Relaxed structures: Pmmn RuB2(100) on P42/mnm MgH2(100)

3 cells of RuB2(100) on 4 of MgH2(100), with [010] along [010]; the film is strained by −1.3% and −3.8% in the plane and +2.4% along its normal. The learned potential PET-MAD placed the film on the substrate, for up to three pairs of terminations. DFT then relaxed up to 6 Å on each side of the interface, with the rest of the substrate held and the rest of the film rigid, and the same atoms of each slab alone.

The interface (48 B, 72 H, 36 Mg and 24 Ru atoms), relaxed in r2SCAN+rVV10:
180
Lattice="0 4.4675 0 -11.9507 0 0 0 0 44.8" pbc="T T F"
H -10.461 0.658 6.833
H -7.473 0.658 6.833
H -4.485 0.658 6.833
H -1.498 0.658 6.833
Mg -8.966 0.104 7.799
Mg -5.978 0.104 7.799
Mg -2.99 0.104 7.799
Mg -0.003 0.104 7.799
H -10.459 3.487 8.632
H -7.471 3.487 8.632
H -4.484 3.487 8.632
H -1.496 3.487 8.632
H -8.963 1.291 9.26
H -5.975 1.291 9.26
H -2.987 1.291 9.26
H 0.001 1.291 9.26
Mg -10.455 2.234 10.071
Mg -7.467 2.234 10.071
Mg -4.48 2.234 10.071
Mg -1.492 2.234 10.071
H -11.949 3.107 10.941
H -8.961 3.107 10.941
H -5.974 3.107 10.941
H -2.986 3.107 10.941
H -10.456 0.877 11.441
H -7.468 0.877 11.441
H -4.481 0.877 11.441
H -1.493 0.877 11.441
Mg -8.963 0 12.292
Mg -5.975 0 12.292
Mg -2.988 0 12.292
Mg 0 0 12.292
H -10.457 3.596 13.164
H -7.469 3.596 13.164
H -4.481 3.596 13.164
H -1.494 3.596 13.164
H -8.963 1.362 13.654
H -5.975 1.362 13.654
H -2.988 1.362 13.654
H 0 1.362 13.654
Mg -10.457 2.234 14.526
Mg -7.469 2.234 14.526
Mg -4.481 2.234 14.526
Mg -1.494 2.234 14.526
H -8.963 3.106 15.398
H -5.975 3.106 15.398
H -2.988 3.106 15.398
H 0 3.106 15.398
H -10.457 0.872 15.888
H -7.469 0.872 15.888
H -4.481 0.872 15.888
H -1.494 0.872 15.888
Mg -8.963 0 16.76
Mg -5.975 0 16.76
Mg -2.988 0 16.76
Mg 0 0 16.76
H -10.457 3.596 17.632
H -7.469 3.596 17.632
H -4.481 3.596 17.632
H -1.494 3.596 17.632
H -8.963 1.362 18.121
H -5.975 1.362 18.121
H -2.988 1.362 18.121
H 0 1.362 18.121
Mg -10.457 2.234 18.993
Mg -7.469 2.234 18.993
Mg -4.481 2.234 18.993
Mg -1.494 2.234 18.993
H -8.963 3.106 19.865
H -5.975 3.106 19.865
H -2.988 3.106 19.865
H 0 3.106 19.865
H -10.457 0.872 20.355
H -7.469 0.872 20.355
H -4.481 0.872 20.355
H -1.494 0.872 20.355
Mg -11.944 0.011 21.226
Mg -2.989 0.01 21.229
Mg -8.958 4.454 21.217
Mg -5.979 4.453 21.229
H -10.45 3.589 22.073
H -7.472 3.567 22.094
H -4.477 3.591 22.108
H -1.491 3.61 22.093
H -8.979 1.323 22.549
H -5.976 1.33 22.598
H -11.934 1.361 22.624
H -2.978 1.376 22.604
Mg -7.493 2.172 23.441
Mg -10.415 2.265 23.437
Mg -4.486 2.237 23.471
Mg -1.48 2.29 23.462
H -6.007 3.076 24.315
H -11.892 3.228 24.268
H -8.924 2.9 24.43
H -2.989 3.159 24.354
H -4.515 0.86 24.817
H -1.494 0.962 24.821
H -7.573 0.854 24.896
H -10.493 1.135 24.991
Mg -11.899 0.107 25.596
Mg -6.087 4.443 25.616
Mg -2.99 0.063 25.698
Mg -8.988 1.561 26.259
H -9.393 3.724 26.302
H -1.286 3.278 26.362
H -3.157 2.146 26.623
H -7.052 2.24 26.574
B -3.268 2.733 27.686
B -7.241 2.783 27.654
B -11.237 0.185 27.939
Ru -9.318 3.762 27.933
Ru -1.252 3.797 27.935
B -3.31 0.03 28.024
B -7.245 0.068 27.963
B -11.235 2.874 27.955
Ru -5.286 3.825 28.045
B -6.226 2.422 29.234
B -10.183 0.627 29.344
B -6.198 0.639 29.327
B -2.221 0.641 29.309
Ru -8.164 1.501 29.315
Ru -4.172 1.533 29.325
Ru -0.174 1.536 29.291
B -10.168 2.419 29.349
B -2.24 2.447 29.258
B -11.266 0.196 30.798
B -7.276 0.195 30.798
B -3.296 0.197 30.79
B -7.266 2.849 30.769
B -11.263 2.863 30.802
B -3.291 2.869 30.774
Ru -9.312 3.76 30.819
Ru -1.354 3.765 30.817
Ru -5.34 3.761 30.857
B -10.194 0.628 32.262
B -6.213 0.63 32.267
B -2.225 0.627 32.261
Ru -8.152 1.532 32.272
Ru -4.166 1.528 32.267
Ru -0.19 1.528 32.268
B -10.197 2.43 32.265
B -6.214 2.43 32.258
B -2.231 2.435 32.255
B -11.259 0.194 33.735
B -7.275 0.194 33.735
B -3.292 0.194 33.735
B -11.259 2.865 33.732
B -7.275 2.865 33.732
B -3.292 2.865 33.732
Ru -9.322 3.765 33.718
Ru -5.339 3.765 33.718
Ru -1.355 3.765 33.718
B -10.196 0.632 35.198
B -6.212 0.632 35.198
B -2.229 0.632 35.198
Ru -8.152 1.532 35.163
Ru -4.169 1.532 35.163
Ru -0.185 1.532 35.163
B -10.195 2.431 35.199
B -6.211 2.431 35.199
B -2.228 2.431 35.199
B -11.265 0.184 36.687
B -7.282 0.184 36.687
B -3.298 0.184 36.687
B -11.264 2.878 36.684
B -7.281 2.878 36.684
B -3.297 2.878 36.684
Ru -9.332 3.767 36.71
Ru -5.348 3.767 36.71
Ru -1.365 3.767 36.71
B -10.171 0.688 38.049
B -6.188 0.688 38.049
B -2.204 0.688 38.049
Ru -8.123 1.534 37.967
Ru -4.139 1.534 37.967
Ru -0.156 1.534 37.967
B -10.169 2.382 38.055
B -6.185 2.382 38.055
B -2.202 2.382 38.055

The strained slab of Pmmn RuB2(100) alone (48 B and 24 Ru atoms), relaxed in r2SCAN+rVV10:
72
Lattice="0 4.4675 0 -11.9507 0 0 0 0 24" pbc="T T F"
B -11.251 0.153 6.929
B -7.267 0.153 6.929
B -3.283 0.153 6.929
B -11.25 2.914 6.929
B -7.267 2.914 6.929
B -3.283 2.914 6.929
Ru -9.313 3.768 7.057
Ru -5.33 3.768 7.057
Ru -1.346 3.768 7.057
B -10.176 0.65 8.317
B -6.192 0.65 8.317
B -2.209 0.65 8.317
Ru -8.146 1.534 8.252
Ru -4.162 1.534 8.252
Ru -0.179 1.534 8.252
B -10.176 2.418 8.316
B -6.192 2.418 8.316
B -2.209 2.418 8.316
B -11.257 0.202 9.782
B -7.273 0.202 9.782
B -3.289 0.202 9.782
B -11.257 2.865 9.782
B -7.273 2.865 9.782
B -3.289 2.865 9.782
Ru -9.312 3.767 9.837
Ru -5.328 3.767 9.837
Ru -1.345 3.767 9.837
B -10.196 0.632 11.257
B -6.212 0.632 11.257
B -2.229 0.632 11.257
Ru -8.152 1.534 11.26
Ru -4.168 1.534 11.26
Ru -0.185 1.534 11.26
B -10.195 2.435 11.257
B -6.212 2.435 11.257
B -2.228 2.435 11.257
B -11.258 0.198 12.731
B -7.275 0.198 12.731
B -3.291 0.198 12.731
B -11.258 2.868 12.728
B -7.275 2.868 12.728
B -3.291 2.868 12.728
Ru -9.322 3.768 12.714
Ru -5.338 3.768 12.714
Ru -1.355 3.768 12.714
B -10.195 0.636 14.194
B -6.212 0.636 14.194
B -2.228 0.636 14.194
Ru -8.152 1.536 14.159
Ru -4.168 1.536 14.159
Ru -0.185 1.536 14.159
B -10.194 2.435 14.195
B -6.211 2.435 14.195
B -2.227 2.435 14.195
B -11.265 0.188 15.683
B -7.281 0.188 15.683
B -3.297 0.188 15.683
B -11.264 2.881 15.68
B -7.28 2.881 15.68
B -3.297 2.881 15.68
Ru -9.331 3.771 15.706
Ru -5.348 3.771 15.706
Ru -1.364 3.771 15.706
B -10.171 0.692 17.045
B -6.187 0.692 17.045
B -2.204 0.692 17.045
Ru -8.122 1.538 16.963
Ru -4.139 1.538 16.963
Ru -0.155 1.538 16.963
B -10.168 2.386 17.051
B -6.185 2.386 17.051
B -2.201 2.386 17.051
